Relaxed structures: R-3m RbPrSe2(10-14) on R-3m B6P(10-11)

2 cells of RbPrSe2(10-14) on 3 of B6P(10-11), with [1-210] along [10-1-2]; the film is strained by −1.8% and −4.7% in the plane and +1.6% along its normal. The learned potential PET-MAD placed the film on the substrate, for up to three pairs of terminations. DFT then relaxed up to 6 Å on each side of the interface, with the rest of the substrate held and the rest of the film rigid, and the same atoms of each slab alone.

The interface (144 B, 24 P, 12 Pr, 12 Rb and 24 Se atoms), relaxed in r2SCAN+rVV10:
216
Lattice="7.0609 4.905 0 -8.6414 4.905 0 0 0 51.2" pbc="T T F"
P -4.186 4.36 6.816
P 1.048 4.36 6.816
P -2.359 9.265 6.816
B -1.68 2.469 7.605
B 3.554 2.469 7.605
B 0.147 7.373 7.605
B -6.442 6.431 7.662
B -1.208 6.431 7.662
B 4.026 6.431 7.662
B -3.215 3.204 8.014
B 2.019 3.204 8.014
B -4.934 5.675 8.013
B 0.301 5.675 8.013
B 5.535 5.675 8.013
B -1.388 8.109 8.014
B -0.577 2.037 8.887
B -1.699 3.653 8.887
B 3.535 3.653 8.887
B -3.984 6.941 8.887
B 1.25 6.941 8.887
B 0.128 8.558 8.887
B 1.116 1.918 8.959
B -6.458 5.281 8.96
B -1.224 5.281 8.96
B 4.01 5.281 8.96
B -2.292 6.823 8.959
B 2.943 6.823 8.959
B -3.161 3.152 9.794
B 2.073 3.152 9.794
B -4.965 5.748 9.792
B 0.269 5.748 9.792
B 5.503 5.748 9.792
B -1.334 8.057 9.794
B -1.592 2.53 10.256
B 3.642 2.53 10.256
B 0.235 7.434 10.256
B 2.183 1.517 10.441
B -1.224 6.422 10.441
B 4.01 6.422 10.441
P -4.144 4.393 10.846
P 1.09 4.393 10.846
P 6.324 4.393 10.846
P -0.595 3.222 11.733
P 4.639 3.222 11.733
P 1.231 8.127 11.733
B 1.724 1.198 12.105
B -1.683 6.103 12.105
B 3.551 6.103 12.105
B 0.253 0.176 12.312
B -3.154 5.081 12.312
B 2.08 5.081 12.312
B 0.229 1.857 12.78
B -6.821 4.471 12.78
B -1.587 4.471 12.78
B 3.647 4.471 12.78
B -3.179 6.762 12.78
B 2.056 6.762 12.78
B -3.51 2.339 13.592
B 1.724 2.339 13.592
B -5.847 5.704 13.592
B -0.613 5.704 13.592
B 4.621 5.704 13.592
B -1.683 7.244 13.592
B -0.721 0.641 13.714
B -3.058 4.006 13.714
B 2.176 4.006 13.714
B -4.128 5.546 13.714
B 1.106 5.546 13.714
B -1.231 8.911 13.714
B 0.253 1.874 14.526
B -6.797 4.488 14.526
B -1.563 4.488 14.526
B 3.671 4.488 14.526
B -3.154 6.779 14.526
B 2.08 6.779 14.526
B 1.82 1.264 14.993
B -1.587 6.169 14.993
B 3.647 6.169 14.993
B 0.349 0.242 15.201
B -3.058 5.147 15.201
B 2.176 5.147 15.201
P -0.738 3.123 15.573
P 4.496 3.123 15.573
P 1.088 8.028 15.573
P -2.422 1.953 16.471
P 2.812 1.953 16.471
P -0.595 6.858 16.471
B -3.51 4.834 16.843
B 1.724 4.834 16.843
B 6.958 4.834 16.843
B -4.981 3.812 17.05
B 0.253 3.812 17.05
B 5.487 3.812 17.05
B -3.414 3.202 17.518
B 1.82 3.202 17.518
B -5.005 5.493 17.518
B 0.229 5.493 17.518
B 5.463 5.493 17.518
B -1.587 8.107 17.518
B -0.103 1.07 18.33
B -7.674 4.435 18.33
B -2.44 4.435 18.33
B 2.794 4.435 18.33
B -3.51 5.975 18.33
B 1.724 5.975 18.33
B 0.349 2.737 18.452
B -5.955 4.277 18.452
B -0.721 4.277 18.452
B 4.513 4.277 18.452
B -3.058 7.642 18.452
B 2.176 7.642 18.452
B -3.39 3.219 19.264
B 1.845 3.219 19.264
B -4.981 5.51 19.264
B 0.253 5.51 19.264
B 5.487 5.51 19.264
B -1.563 8.124 19.264
B -3.414 4.9 19.731
B 1.82 4.9 19.731
B 7.054 4.9 19.731
B -4.885 3.878 19.939
B 0.349 3.878 19.939
B 5.583 3.878 19.939
P -2.54 1.868 20.271
P 2.672 1.865 20.318
P -0.756 6.745 20.334
P 0.983 0.698 21.204
P -2.447 5.57 21.223
P 2.844 5.6 21.197
B -5.395 3.556 21.557
B -0.082 3.594 21.632
B -3.505 8.424 21.582
B -1.503 2.557 21.692
B 3.618 2.597 21.812
B 0.255 7.409 21.826
B 0.03 1.956 22.264
B -6.864 4.226 22.256
B -1.597 4.228 22.269
B 3.662 4.255 22.281
B -3.453 6.805 22.283
B 1.841 6.825 22.26
B -4.261 3.233 22.884
B -1.427 1.365 22.999
B -2.588 2.989 22.954
B 5.225 4.615 23.001
B -5.379 4.787 22.977
B -2.415 7.951 23.126
B 0.875 3.201 23.249
B -4.97 6.444 23.166
B -0.67 7.894 23.25
B 2.638 3.134 23.283
B -0.196 4.674 23.292
B 0.428 6.336 23.309
B -0.121 1.882 24.04
B -6.734 4.347 24.04
B 3.784 4.386 24.036
B 2.131 6.962 24.048
B -1.827 4.106 24.06
B -3.475 6.715 24.057
B -1.83 2.34 24.391
B -4.958 3.86 24.383
B 0.636 7.648 24.428
B -3.369 8.46 24.473
B 3.736 2.695 24.642
B -0.28 3.524 24.692
P -3.22 5.03 25.102
P 3.545 6.073 25.057
P 0.864 0.627 25.165
Se -2.297 9.067 26.115
Se 3.346 2.433 26.679
Pr 0.371 2.819 27.102
Rb -5.504 3.957 27.566
Pr 3.818 5.14 27.795
Rb -2.173 6.231 27.965
Se 1.023 5.546 28.109
Se -2.367 2.947 28.175
Se 0.734 2.232 30.56
Se 4.245 4.643 30.7
Pr 1.291 5.072 31.049
Pr -2.144 2.638 31.054
Rb -4.798 6.315 31.169
Rb -1.199 8.814 31.186
Se -5.097 3.063 31.319
Se -1.607 5.544 31.342
Se -2.129 2.536 34.076
Se 1.402 4.989 34.076
Rb 1.043 1.748 34.31
Pr -5.043 2.971 34.31
Rb 4.573 4.201 34.31
Pr -1.513 5.423 34.31
Se -4.426 5.862 34.544
Se -0.895 8.315 34.544
Se -5.003 2.906 37.322
Se -1.472 5.359 37.322
Rb -1.831 2.119 37.556
Rb 1.699 4.571 37.556
Pr -4.387 5.794 37.555
Pr -0.857 8.246 37.555
Se 1.341 1.328 37.79
Se 4.872 3.78 37.79
Se -4.37 5.78 40.604
Se -0.84 8.232 40.604
Pr 1.369 1.282 40.838
Pr 4.9 3.735 40.838
Rb -1.214 5.007 40.853
Rb 2.316 7.459 40.853
Se -1.568 1.744 40.981
Se 1.963 4.196 40.981
Se 1.326 1.354 43.845
Se 4.857 3.806 43.845
Pr -1.616 1.818 43.902
Pr 1.914 4.271 43.902
Se -0.924 4.592 44.329
Rb -4.129 5.442 44.292
Se 2.606 7.045 44.329
Rb -0.598 7.894 44.292

The strained slab of R-3m RbPrSe2(10-14) alone (12 Pr, 12 Rb and 24 Se atoms), relaxed in r2SCAN+rVV10:
48
Lattice="7.0609 4.905 0 -8.6414 4.905 0 0 0 30.24" pbc="T T F"
Rb -1.832 5.839 6.734
Rb -5.362 3.389 6.751
Se -5.045 6.698 6.76
Se -1.515 9.15 6.76
Pr 0.761 2.106 7.239
Se -2.176 2.567 7.247
Pr 4.291 4.559 7.239
Se 1.354 5.019 7.247
Se 0.72 2.163 10.117
Se 4.25 4.616 10.117
Pr -2.218 2.625 10.248
Pr 1.312 5.078 10.247
Rb -4.735 6.252 10.233
Rb -1.206 8.702 10.229
Se -5.112 3.024 10.474
Se -1.581 5.476 10.474
Se -2.169 2.549 13.269
Se 1.361 5.001 13.269
Rb 1.002 1.761 13.502
Pr -5.084 2.983 13.502
Rb 4.533 4.213 13.502
Pr -1.554 5.436 13.502
Se -4.466 5.875 13.736
Se -0.936 8.327 13.736
Se -5.044 2.919 16.515
Se -1.513 5.371 16.515
Rb -1.872 2.131 16.748
Rb 1.658 4.584 16.748
Pr -4.428 5.806 16.748
Pr -0.897 8.259 16.748
Se 1.301 1.34 16.982
Se 4.831 3.793 16.982
Se -4.411 5.792 19.797
Se -0.881 8.245 19.797
Pr 1.329 1.295 20.03
Pr 4.859 3.748 20.03
Rb -1.255 5.019 20.046
Rb 2.275 7.472 20.046
Se -1.608 1.756 20.174
Se 1.922 4.209 20.174
Se 1.286 1.366 23.037
Se 4.816 3.819 23.037
Pr -1.657 1.831 23.094
Pr 1.874 4.283 23.094
Se -0.965 4.605 23.522
Rb -4.17 5.455 23.485
Se 2.565 7.057 23.522
Rb -0.639 7.907 23.485
